Relaxed structures: Fm-3m SnTe(100) on Fm-3m YN(100)

5 cells of SnTe(100) on 8 of YN(100), with [031] along [001]; the film is strained by −2.5% and −2.5% in the plane and +0.3% along its normal. The learned potential PET-MAD placed the film on the substrate, for up to three pairs of terminations. DFT then relaxed up to 6 Å on each side of the interface, with the rest of the substrate held and the rest of the film rigid, and the same atoms of each slab alone.

The interface (80 N, 35 Sn, 35 Te and 80 Y atoms), relaxed in r2SCAN+rVV10:
230
Lattice="6.9108 6.9108 0 -6.9108 6.9108 0 0 0 57.6" pbc="T T F"
N -0.005 3.452 6.789
N 3.451 3.452 6.789
Y -1.728 5.181 6.752
Y 1.728 5.181 6.752
N -3.46 6.907 6.789
N -0.005 6.907 6.789
N 3.451 6.907 6.789
N 6.906 6.907 6.789
Y -5.183 8.636 6.752
Y -1.728 8.636 6.752
Y 1.728 8.636 6.752
Y 5.183 8.636 6.752
N -0.005 10.363 6.789
N 3.451 10.363 6.789
Y -1.728 12.092 6.752
Y 1.728 12.092 6.752
N 1.723 1.727 9.116
Y -3.452 3.456 9.133
Y 0.003 3.456 9.133
N -1.733 5.182 9.116
N 1.723 5.182 9.116
N 5.178 5.182 9.116
Y -6.907 6.911 9.133
Y -3.452 6.911 9.133
Y 0.003 6.911 9.133
Y 3.459 6.911 9.133
N -1.733 8.638 9.116
N 1.723 8.638 9.116
N 5.178 8.638 9.116
Y -3.452 10.367 9.133
Y 0.003 10.367 9.133
N 1.723 12.093 9.116
N 0 0 11.586
Y -1.728 1.728 11.586
Y 1.728 1.728 11.586
N -3.455 3.455 11.586
N 0 3.455 11.586
N 3.455 3.455 11.586
Y -5.183 5.183 11.586
Y -1.728 5.183 11.586
Y 1.728 5.183 11.586
Y 5.183 5.183 11.586
N -3.455 6.911 11.586
N 0 6.911 11.586
N 3.455 6.911 11.586
Y -1.728 8.639 11.586
Y 1.728 8.639 11.586
N 0 10.366 11.586
Y 0 0 14.029
N -1.728 1.728 14.029
N 1.728 1.728 14.029
Y -3.455 3.455 14.029
Y 0 3.455 14.029
Y 3.455 3.455 14.029
N -5.183 5.183 14.029
N -1.728 5.183 14.029
N 1.728 5.183 14.029
N 5.183 5.183 14.029
Y -3.455 6.911 14.029
Y 0 6.911 14.029
Y 3.455 6.911 14.029
N -1.728 8.639 14.029
N 1.728 8.639 14.029
Y 0 10.366 14.029
N 0 0 16.473
Y -1.728 1.728 16.473
Y 1.728 1.728 16.473
N -3.455 3.455 16.473
N 0 3.455 16.473
N 3.455 3.455 16.473
Y -5.183 5.183 16.473
Y -1.728 5.183 16.473
Y 1.728 5.183 16.473
Y 5.183 5.183 16.473
N -3.455 6.911 16.473
N 0 6.911 16.473
N 3.455 6.911 16.473
Y -1.728 8.639 16.473
Y 1.728 8.639 16.473
N 0 10.366 16.473
Y 0 0 18.916
N -1.728 1.728 18.916
N 1.728 1.728 18.916
Y -3.455 3.455 18.916
Y 0 3.455 18.916
Y 3.455 3.455 18.916
N -5.183 5.183 18.916
N -1.728 5.183 18.916
N 1.728 5.183 18.916
N 5.183 5.183 18.916
Y -3.455 6.911 18.916
Y 0 6.911 18.916
Y 3.455 6.911 18.916
N -1.728 8.639 18.916
N 1.728 8.639 18.916
Y 0 10.366 18.916
N 0 0 21.359
Y -1.728 1.728 21.359
Y 1.728 1.728 21.359
N -3.455 3.455 21.359
N 0 3.455 21.359
N 3.455 3.455 21.359
Y -5.183 5.183 21.359
Y -1.728 5.183 21.359
Y 1.728 5.183 21.359
Y 5.183 5.183 21.359
N -3.455 6.911 21.359
N 0 6.911 21.359
N 3.455 6.911 21.359
Y -1.728 8.639 21.359
Y 1.728 8.639 21.359
N 0 10.366 21.359
Y 0 0 23.803
N -1.728 1.728 23.803
N 1.728 1.728 23.803
Y -3.455 3.455 23.803
Y 0 3.455 23.803
Y 3.455 3.455 23.803
N -5.183 5.183 23.803
N -1.728 5.183 23.803
N 1.728 5.183 23.803
N 5.183 5.183 23.803
Y -3.455 6.911 23.803
Y 0 6.911 23.803
Y 3.455 6.911 23.803
N -1.728 8.639 23.803
N 1.728 8.639 23.803
Y 0 10.366 23.803
Y 1.728 1.728 26.239
N 0.013 3.456 26.246
Y -1.727 5.184 26.219
N -3.468 6.912 26.247
N 0 6.924 26.246
Y 1.728 8.639 26.239
N 3.455 10.354 26.246
N 3.47 3.479 26.285
Y 1.735 5.187 26.256
Y 5.183 5.183 26.253
N 3.478 6.897 26.285
Y -1.731 8.646 26.257
Y 5.187 8.631 26.255
N -0.023 10.381 26.285
Y 1.721 12.09 26.256
N -0.014 13.799 26.285
N 1.727 1.73 28.549
N -1.729 5.183 28.499
N 1.727 8.638 28.549
N -1.678 1.75 28.562
Y -3.419 3.463 28.638
Y -0.008 3.491 28.637
N 1.706 5.233 28.564
Y -3.447 6.875 28.64
Y -0.035 6.903 28.64
N -1.777 8.617 28.566
N 1.749 12.045 28.564
Y 0.06 0.072 28.695
Y 3.385 6.97 28.696
Y -3.514 10.297 28.697
Y 0.071 10.307 28.696
N 5.183 5.185 28.942
Sn 5.191 5.191 31.15
Te -1.711 5.199 31.846
Sn -0.367 2.362 31.906
Te 2.434 3.805 31.854
Sn 1.119 6.546 31.906
Te -5.862 6.588 31.852
Sn -3.061 8.029 31.905
Te 3.806 7.96 31.851
Te -0.322 9.345 31.855
Sn 2.362 10.763 31.904
Te -0.329 2.427 34.916
Sn -1.715 5.194 34.873
Te 1.051 6.58 34.919
Te -3.101 7.959 34.919
Te 2.43 10.717 34.916
Sn 2.483 3.835 34.957
Sn -5.912 6.552 34.956
Sn 3.837 7.907 34.954
Sn -0.357 9.391 34.959
Te -1.715 12.104 35.025
Sn -0.329 2.434 38.165
Te 2.436 3.816 38.165
Te -1.711 5.199 38.165
Sn 5.2 5.199 38.165
Te -5.857 6.581 38.165
Sn 1.053 6.581 38.165
Sn -3.093 7.963 38.165
Te 3.818 7.963 38.165
Te -0.329 9.345 38.165
Sn 2.436 10.727 38.165
Te -0.329 2.434 41.343
Sn 2.436 3.816 41.343
Sn -1.711 5.199 41.343
Te 5.2 5.199 41.343
Sn -5.857 6.581 41.343
Te 1.053 6.581 41.343
Te -3.093 7.963 41.343
Sn 3.818 7.963 41.343
Sn -0.329 9.345 41.343
Te 2.436 10.727 41.343
Sn -0.329 2.434 44.521
Te 2.436 3.816 44.521
Te -1.711 5.199 44.521
Sn 5.2 5.199 44.521
Te -5.857 6.581 44.521
Sn 1.053 6.581 44.521
Sn -3.093 7.963 44.521
Te 3.818 7.963 44.521
Te -0.329 9.345 44.521
Sn 2.436 10.727 44.521
Te -0.323 2.42 47.736
Te 1.059 6.566 47.736
Te -3.088 7.948 47.736
Te 2.441 10.713 47.736
Te -1.706 12.095 47.736
Sn 2.442 3.808 47.802
Sn -1.704 5.19 47.802
Sn -5.851 6.572 47.802
Sn 3.824 7.955 47.802
Sn -0.322 9.337 47.802
Sn -0.344 2.45 50.727
Sn 5.184 5.214 50.727
Sn 1.038 6.596 50.727
Sn -3.109 7.978 50.727
Sn 2.42 10.743 50.727
Te 2.413 3.822 50.852
Te -1.733 5.204 50.852
Te -5.88 6.587 50.852
Te 3.796 7.969 50.852
Te -0.351 9.351 50.852

The strained slab of Fm-3m SnTe(100) alone (35 Sn and 35 Te atoms), relaxed in r2SCAN+rVV10:
70
Lattice="6.9108 6.9108 0 -6.9108 6.9108 0 0 0 33.6" pbc="T T F"
Te 2.428 3.818 7.29
Te -1.716 5.202 7.286
Te -5.861 6.587 7.289
Te 3.81 7.969 7.289
Te -0.332 9.347 7.29
Sn -0.331 2.448 7.42
Sn 5.202 5.212 7.409
Sn 1.055 6.59 7.42
Sn -3.089 7.975 7.42
Sn 2.437 10.743 7.42
Sn 2.433 3.823 10.346
Sn -1.713 5.205 10.349
Sn -5.858 6.587 10.346
Sn 3.817 7.97 10.345
Sn -0.331 9.35 10.347
Te -0.331 2.434 10.416
Te 5.197 5.199 10.41
Te 1.051 6.582 10.416
Te -3.096 7.964 10.417
Te 2.433 10.727 10.416
Sn -0.328 2.442 13.627
Te 2.436 3.825 13.627
Te -1.71 5.207 13.627
Sn 5.2 5.207 13.627
Te -5.857 6.589 13.627
Sn 1.054 6.589 13.627
Sn -3.092 7.971 13.627
Te 3.818 7.971 13.627
Te -0.328 9.353 13.627
Sn 2.436 10.735 13.627
Te -0.328 2.442 16.805
Sn 2.436 3.825 16.805
Sn -1.71 5.207 16.805
Te 5.2 5.207 16.805
Sn -5.857 6.589 16.805
Te 1.054 6.589 16.805
Te -3.092 7.971 16.805
Sn 3.818 7.971 16.805
Sn -0.328 9.353 16.805
Te 2.436 10.735 16.805
Sn -0.328 2.442 19.983
Te 2.436 3.825 19.983
Te -1.71 5.207 19.983
Sn 5.2 5.207 19.983
Te -5.857 6.589 19.983
Sn 1.054 6.589 19.983
Sn -3.092 7.971 19.983
Te 3.818 7.971 19.983
Te -0.328 9.353 19.983
Sn 2.436 10.735 19.983
Te -0.323 2.428 23.198
Te 1.059 6.574 23.198
Te -3.087 7.956 23.198
Te 2.441 10.721 23.198
Te -1.705 12.103 23.198
Sn 2.443 3.816 23.264
Sn -1.704 5.198 23.264
Sn -5.85 6.581 23.264
Sn 3.825 7.963 23.264
Sn -0.321 9.345 23.264
Sn -0.344 2.458 26.189
Sn 5.185 5.222 26.189
Sn 1.038 6.604 26.189
Sn -3.108 7.986 26.189
Sn 2.421 10.751 26.189
Te 2.414 3.83 26.314
Te -1.733 5.213 26.314
Te -5.879 6.595 26.314
Te 3.796 7.977 26.314
Te -0.35 9.359 26.314
